Relaxed point defects in ZnTiO3 (R3c)

Each is one defect in a periodic cell, named by the atoms that it adds and removes. Nearby atoms may have rearranged, and its site needn't be the most stable one. Unless it was free, the lattice is the bulk crystal's, which may come from another functional.

Ni in place of one Ti atom (NiO114Ti37Zn38), relaxed in r2SCAN:
190
Lattice="7.6239 10.2706 4.584 12.7066 -1.4672 -4.584 -5.0826 11.7378 -4.584" pbc="T T T"
O 8.253 8.886 -7.518
O 6.112 10.418 -7.52
O 8.51 11.507 -7.515
Zn 5.12 8.807 -6.847
Zn 10.145 8.834 -6.848
Zn 7.606 13.171 -6.847
Ni 7.624 10.27 -6.304
Ti 10.167 5.866 -6.144
Ti 2.538 10.269 -6.144
Ti 10.164 14.674 -6.145
O 12.049 2.981 -5.267
O 9.177 4.54 -5.275
O 6.724 5.682 -5.275
O 11.805 5.675 -5.267
O 4.448 7.388 -5.276
O 9.509 7.364 -5.253
O 1.555 8.947 -5.266
O 6.651 8.987 -5.337
O 11.708 8.96 -5.276
O -0.901 10.083 -5.267
O 4.165 10.091 -5.254
O 9.223 10.068 -5.336
O 1.885 11.79 -5.274
O 6.999 11.755 -5.336
O 12.048 11.784 -5.275
O 4.101 13.344 -5.274
O 9.198 13.355 -5.253
O 6.716 14.462 -5.277
O 11.809 14.479 -5.275
O 9.513 16.188 -5.266
O 11.724 17.745 -5.267
Zn 10.156 2.934 -4.587
Zn 2.552 7.342 -4.584
Zn 12.696 7.341 -4.584
Zn 7.601 7.387 -4.648
Zn 0.003 11.745 -4.586
Zn 5.138 11.731 -4.645
Zn 10.132 11.692 -4.646
Zn 7.624 16.126 -4.584
Zn 12.71 16.13 -4.586
Ti 7.621 4.415 -3.856
Ti 5.096 8.836 -3.87
Ti 10.128 8.798 -3.87
Ti 2.553 13.199 -3.856
Ti 7.645 13.175 -3.869
Ti 12.695 13.196 -3.856
Ti 10.172 0.009 -3.847
Ti 12.708 4.391 -3.847
Ti -0.01 8.805 -3.847
Ti -2.54 13.192 -3.846
Ti 10.171 17.613 -3.847
Ti 15.234 17.607 -3.847
O 8.538 -0.191 -2.973
O 5.731 1.514 -2.975
O 10.806 1.518 -2.986
O 3.523 3.079 -2.973
O 8.606 3.086 -2.978
O 13.678 3.059 -2.966
O 5.981 4.215 -2.978
O 11.065 4.211 -2.976
O 3.196 5.919 -2.981
O 8.276 5.919 -2.977
O 13.356 5.913 -2.974
O 0.985 7.484 -2.974
O 6.081 7.493 -3.004
O 11.144 7.491 -2.979
O -1.648 8.633 -2.965
O 3.458 8.612 -2.979
O 8.519 8.615 -2.968
O 13.606 8.611 -2.98
O 0.657 10.319 -2.976
O 5.742 10.323 -2.969
O 10.802 10.323 -3.004
O 15.902 10.314 -2.973
O -1.545 11.89 -2.986
O 3.531 11.881 -2.976
O 8.61 11.873 -2.969
O 13.691 11.875 -2.978
O 0.911 13.013 -2.977
O 5.99 12.996 -3.003
O 11.066 13.011 -2.976
O 16.154 13.009 -2.974
O -1.893 14.711 -2.974
O 3.201 14.721 -2.978
O 8.271 14.708 -2.978
O 13.355 14.713 -2.978
O 0.988 16.288 -2.974
O 6.07 16.28 -2.98
O 11.151 16.28 -2.977
O 16.228 16.292 -2.974
O 3.447 17.418 -2.972
O 8.531 17.414 -2.974
O 13.611 17.403 -2.985
O 10.842 19.119 -2.966
Zn 7.623 1.474 -2.295
Zn 0.004 5.87 -2.286
Zn 5.089 5.886 -2.301
Zn 10.164 5.877 -2.299
Zn 15.243 5.871 -2.286
Zn 2.548 10.267 -2.298
Zn 7.623 10.27 -2.29
Zn 12.689 10.267 -2.301
Zn 0.006 14.67 -2.296
Zn 5.094 14.658 -2.3
Zn 10.158 14.668 -2.298
Zn 15.242 14.668 -2.296
Zn 7.622 19.069 -2.285
Ti -0.007 2.933 -1.559
Ti 5.082 2.94 -1.56
Ti 10.158 2.941 -1.562
Ti 2.541 7.335 -1.562
Ti 7.622 7.335 -1.573
Ti 12.705 7.335 -1.562
Ti 17.791 7.328 -1.56
Ti 0.009 11.738 -1.562
Ti 5.083 11.737 -1.573
Ti 10.164 11.735 -1.573
Ti 15.241 11.732 -1.56
Ti 2.547 16.134 -1.56
Ti 7.624 16.138 -1.562
Ti 12.702 16.13 -1.562
Ti 5.085 20.546 -1.559
O 1.885 0.05 -0.675
O 4.09 1.618 -0.677
O 1.621 2.731 -0.656
O 6.721 2.748 -0.686
O 4.425 4.45 -0.681
O 9.511 4.453 -0.682
O 1.559 6.009 -0.68
O 6.633 6.015 -0.692
O 11.725 6.011 -0.681
O 4.182 7.147 -0.687
O 9.261 7.142 -0.686
O 14.347 7.147 -0.68
O 1.885 8.848 -0.682
O 17.155 8.839 -0.656
O 6.971 8.85 -0.683
O 12.05 8.85 -0.686
O 4.098 10.415 -0.685
O 9.181 10.414 -0.683
O 14.264 10.409 -0.681
O 19.344 10.41 -0.676
O 1.643 11.545 -0.683
O 6.721 11.546 -0.684
O 11.805 11.538 -0.692
O 16.885 11.535 -0.677
O 14.59 13.249 -0.686
O 4.435 13.256 -0.691
O 9.514 13.252 -0.685
O 1.561 14.813 -0.686
O 6.641 14.813 -0.686
O 11.72 14.812 -0.682
O 4.183 15.95 -0.681
O 9.262 15.951 -0.682
O 1.898 17.657 -0.675
O 6.966 17.653 -0.679
O 4.097 19.239 -0.656
O 1.642 20.346 -0.678
Zn 2.537 4.393 0.008
Zn 7.62 4.408 0.002
Zn 5.083 8.805 -0.001
Zn 10.162 8.801 -0.001
Zn 15.256 8.801 0.008
Zn 2.549 13.205 0.003
Zn 7.626 13.202 -0.001
Zn 12.703 13.197 0.003
Zn 5.079 17.614 0.008
Ti 5.08 5.869 0.729
Ti 10.165 5.869 0.73
Ti 2.541 10.268 0.73
Ti 7.623 10.27 0.73
Ti 12.705 10.268 0.73
Ti 5.084 14.672 0.73
Ti 10.163 14.672 0.73
O 3.44 5.678 1.605
O 5.738 7.382 1.611
O 10.815 7.385 1.615
O 3.529 8.948 1.615
O 8.611 8.949 1.614
O 13.693 8.944 1.605
O 5.987 10.076 1.615
O 11.068 10.081 1.612
O 8.275 11.785 1.614
O 6.066 13.347 1.611
O 8.527 14.477 1.616
O 5.739 16.189 1.605
Zn 7.628 7.336 2.296
Zn 5.08 11.733 2.296
Zn 10.162 11.741 2.297
Zn 7.621 10.266 4.574

Ni in place of one Ti atom (NiO114Ti37Zn38, charge -1, atomic moments summing to 1 μB), loosely relaxed in r2SCAN:
190
Lattice="7.6239 10.2706 4.584 12.7066 -1.4672 -4.584 -5.0826 11.7378 -4.584" pbc="T T T"
Zn 7.595 10.28 -9.125
O 6.018 10.425 -7.618
O 8.248 8.862 -7.51
O 8.519 11.505 -7.494
Zn 5.127 8.825 -6.854
Zn 10.133 8.841 -6.808
Zn 7.591 13.162 -6.844
Ni 7.629 10.268 -6.265
Ti 10.167 5.872 -6.14
Ti 2.536 10.274 -6.149
Ti 10.16 14.67 -6.145
O 12.052 2.982 -5.271
O 9.178 4.539 -5.275
O 6.722 5.693 -5.276
O 11.81 5.665 -5.273
O 4.435 7.386 -5.273
O 11.769 8.941 -5.256
O 1.547 8.95 -5.272
O 6.619 8.984 -5.311
O -0.911 10.087 -5.264
O 4.159 10.1 -5.257
O 1.88 11.792 -5.271
O 6.997 11.79 -5.295
O 12.061 11.785 -5.274
O 4.1 13.348 -5.277
O 6.712 14.475 -5.271
O 11.811 14.483 -5.277
O 9.513 16.186 -5.271
O 11.722 17.753 -5.272
O 9.515 7.35 -5.238
O 9.356 10.014 -5.238
O 9.207 13.356 -5.245
Zn 5.134 11.734 -4.655
Zn 10.16 2.93 -4.585
Zn 2.545 7.348 -4.584
Zn 12.704 7.323 -4.565
Zn 7.608 7.398 -4.649
Zn -0.003 11.747 -4.582
Zn 10.148 11.703 -4.641
Zn 7.627 16.125 -4.579
Zn 12.712 16.142 -4.59
Ti 10.143 0.005 -3.863
Ti 7.621 4.423 -3.861
Ti 5.113 8.837 -3.883
Ti 10.134 8.857 -3.877
Ti 2.555 13.199 -3.86
Ti 7.631 13.153 -3.882
Ti 12.694 13.2 -3.862
Ti 10.167 17.619 -3.852
Ti 12.709 4.386 -3.848
Ti -0.016 8.81 -3.846
Ti -2.553 13.187 -3.834
Ti 15.241 17.62 -3.842
O 8.5 -0.186 -2.986
O 5.729 1.518 -2.971
O 10.797 1.533 -2.992
O 3.52 3.084 -2.971
O 8.597 3.092 -2.98
O 13.676 3.051 -2.967
O 5.979 4.218 -2.982
O 11.065 4.219 -2.977
O 3.196 5.92 -2.982
O 8.274 5.922 -2.976
O 13.368 5.902 -2.976
O 0.98 7.487 -2.976
O 6.078 7.495 -2.995
O 11.174 7.486 -2.984
O -1.649 8.639 -2.96
O 3.458 8.61 -2.99
O 8.529 8.607 -2.957
O 13.629 8.615 -2.964
O 0.664 10.322 -2.982
O 5.741 10.326 -2.967
O 15.902 10.323 -2.986
O -1.547 11.883 -2.978
O 3.534 11.884 -2.98
O 8.619 11.873 -2.964
O 13.691 11.882 -2.984
O 0.913 13.017 -2.983
O 5.991 13.004 -2.986
O 11.069 13.011 -2.975
O 16.149 13.021 -2.986
O -1.892 14.713 -2.975
O 3.201 14.723 -2.984
O 8.263 14.711 -2.988
O 13.356 14.718 -2.984
O 0.984 16.285 -2.982
O 6.063 16.285 -2.977
O 11.145 16.281 -2.98
O 16.233 16.288 -2.978
O 3.442 17.421 -2.98
O 8.528 17.419 -2.975
O 13.604 17.407 -2.988
O 10.833 19.123 -2.971
O 10.83 10.319 -2.938
Zn 7.62 1.479 -2.295
Zn 0.003 5.872 -2.286
Zn 5.088 5.887 -2.305
Zn 10.169 5.894 -2.315
Zn 15.248 5.875 -2.286
Zn 2.558 10.263 -2.307
Zn 7.628 10.266 -2.301
Zn 12.713 10.267 -2.283
Zn 0.004 14.667 -2.298
Zn 5.092 14.663 -2.301
Zn 10.148 14.667 -2.307
Zn 15.242 14.676 -2.298
Zn 7.614 19.072 -2.283
Ti -0.006 2.933 -1.562
Ti 5.079 2.94 -1.561
Ti 10.163 2.942 -1.571
Ti 2.544 7.341 -1.57
Ti 7.627 7.338 -1.577
Ti 12.683 7.337 -1.575
Ti 17.786 7.342 -1.566
Ti 0.014 11.727 -1.559
Ti 5.088 11.741 -1.576
Ti 10.171 11.733 -1.567
Ti 15.236 11.744 -1.57
Ti 2.545 16.139 -1.567
Ti 7.626 16.135 -1.572
Ti 12.699 16.141 -1.568
Ti 5.072 20.551 -1.553
O 1.868 0.048 -0.666
O 4.087 1.616 -0.681
O 1.623 2.732 -0.66
O 6.718 2.751 -0.688
O 4.423 4.451 -0.684
O 9.51 4.456 -0.688
O 1.564 6.009 -0.684
O 6.632 6.016 -0.694
O 11.725 6.009 -0.676
O 4.184 7.146 -0.693
O 9.262 7.146 -0.684
O 14.34 7.141 -0.688
O 1.89 8.848 -0.684
O 6.973 8.85 -0.684
O 12.051 8.851 -0.673
O 17.117 8.856 -0.709
O 4.106 10.416 -0.691
O 9.182 10.417 -0.676
O 14.255 10.419 -0.685
O 19.338 10.422 -0.694
O 1.658 11.548 -0.692
O 6.724 11.549 -0.686
O 11.803 11.552 -0.669
O 16.876 11.556 -0.706
O 4.436 13.258 -0.692
O 9.516 13.257 -0.685
O 14.587 13.258 -0.691
O 1.564 14.818 -0.69
O 6.641 14.815 -0.689
O 11.72 14.819 -0.685
O 4.184 15.953 -0.689
O 9.261 15.956 -0.685
O 1.893 17.657 -0.689
O 6.965 17.655 -0.683
O 4.092 19.231 -0.666
O 1.635 20.354 -0.683
Zn 2.537 4.392 0.006
Zn 7.622 4.409 -0.006
Zn 5.084 8.804 -0.009
Zn 10.163 8.803 0.002
Zn 15.235 8.8 -0.005
Zn 2.549 13.208 -0.005
Zn 7.628 13.207 -0.006
Zn 12.705 13.208 0.004
Zn 5.078 17.615 0.007
Ti 5.08 5.871 0.724
Ti 10.164 5.871 0.724
Ti 2.544 10.271 0.724
Ti 7.624 10.273 0.725
Ti 12.698 10.272 0.735
Ti 5.083 14.677 0.723
Ti 10.162 14.676 0.724
O 3.44 5.678 1.601
O 5.736 7.384 1.605
O 10.809 7.387 1.614
O 3.534 8.944 1.596
O 13.681 8.945 1.608
O 8.606 8.951 1.614
O 5.988 10.082 1.605
O 11.061 10.086 1.62
O 8.278 11.788 1.609
O 6.068 13.352 1.602
O 8.528 14.483 1.61
O 5.739 16.192 1.599
Zn 7.621 7.338 2.296
Zn 5.079 11.741 2.285
Zn 10.161 11.747 2.304

One O vacancy (O47Ti16Zn16), relaxed in r2SCAN:
79
Lattice="5.0826 8.8034 0 5.0826 -8.8034 0 0 5.8689 -9.1681" pbc="T T T"
Zn 2.547 1.482 -9.15
Zn 7.601 1.458 -9.159
Zn 5.062 5.86 -9.152
Ti 5.087 2.925 -8.417
Ti 2.521 7.327 -8.413
Ti 7.615 7.338 -8.446
Ti 5.064 11.688 -8.445
O 6.045 1.595 -7.554
O 3.441 2.718 -7.556
O 8.523 2.742 -7.558
O 0.666 4.442 -7.567
O 8.589 6.017 -7.564
O 5.978 7.144 -7.56
O 3.175 8.846 -7.561
O 5.962 -1.658 -7.526
O 3.19 0.026 -7.541
O 5.727 4.441 -7.548
O 3.513 6.02 -7.549
O 6.046 10.407 -7.54
Zn 2.589 4.381 -6.885
Zn 7.614 4.394 -6.869
Zn 5.059 8.794 -6.854
Zn 5.061 -0.034 -6.782
Ti 5.152 -3.061 -6.233
Ti 2.519 1.468 -6.11
Ti 7.608 1.465 -6.121
Ti 5.115 5.886 -6.117
O 6.591 0.138 -5.263
O 1.867 2.991 -5.27
O 6.966 2.988 -5.276
O 4.09 4.564 -5.272
O 9.189 4.565 -5.268
O 6.756 5.723 -5.269
O 4.429 7.382 -5.262
O 6.682 8.901 -5.252
O 4.161 10.072 -5.283
O 4.16 1.296 -5.239
O 1.602 5.723 -5.238
Zn 3.007 -1.485 -5.051
Zn 7.623 -1.435 -4.556
Zn 10.135 2.911 -4.553
Zn 5.086 2.963 -4.582
Ti 5.056 0.047 -3.779
Ti 2.535 4.402 -3.829
Ti 7.616 4.46 -3.829
Ti 5.155 8.744 -3.836
O 5.985 -4.593 -2.967
O 6.025 -1.317 -2.994
O 8.527 -0.21 -2.989
O 0.649 1.505 -2.989
O 5.753 1.564 -2.959
O 3.516 3.09 -2.966
O 8.607 3.096 -2.99
O 5.981 4.236 -2.981
O 3.176 5.913 -2.967
O 3.203 -2.892 -2.936
O 3.46 -0.166 -2.921
O 6.024 7.483 -2.882
Zn 5.088 -2.932 -2.269
Zn 2.521 1.481 -2.266
Zn 7.66 1.463 -2.334
Zn 5.059 5.86 -2.273
Ti 5.071 -5.86 -1.556
Ti 2.536 -1.474 -1.572
Ti 7.619 -1.453 -1.552
Ti 5.092 2.924 -1.539
O 4.427 -4.366 -0.677
O 6.631 -2.788 -0.686
O 4.162 -1.664 -0.663
O 1.887 0.053 -0.666
O 6.948 0.05 -0.695
O 4.103 1.627 -0.668
O 9.164 1.608 -0.703
O 1.623 2.737 -0.685
O 6.715 2.768 -0.668
O 4.418 4.461 -0.676
O 6.633 6.018 -0.66
O 4.149 7.152 -0.663
Zn 5.076 8.806 -0.063
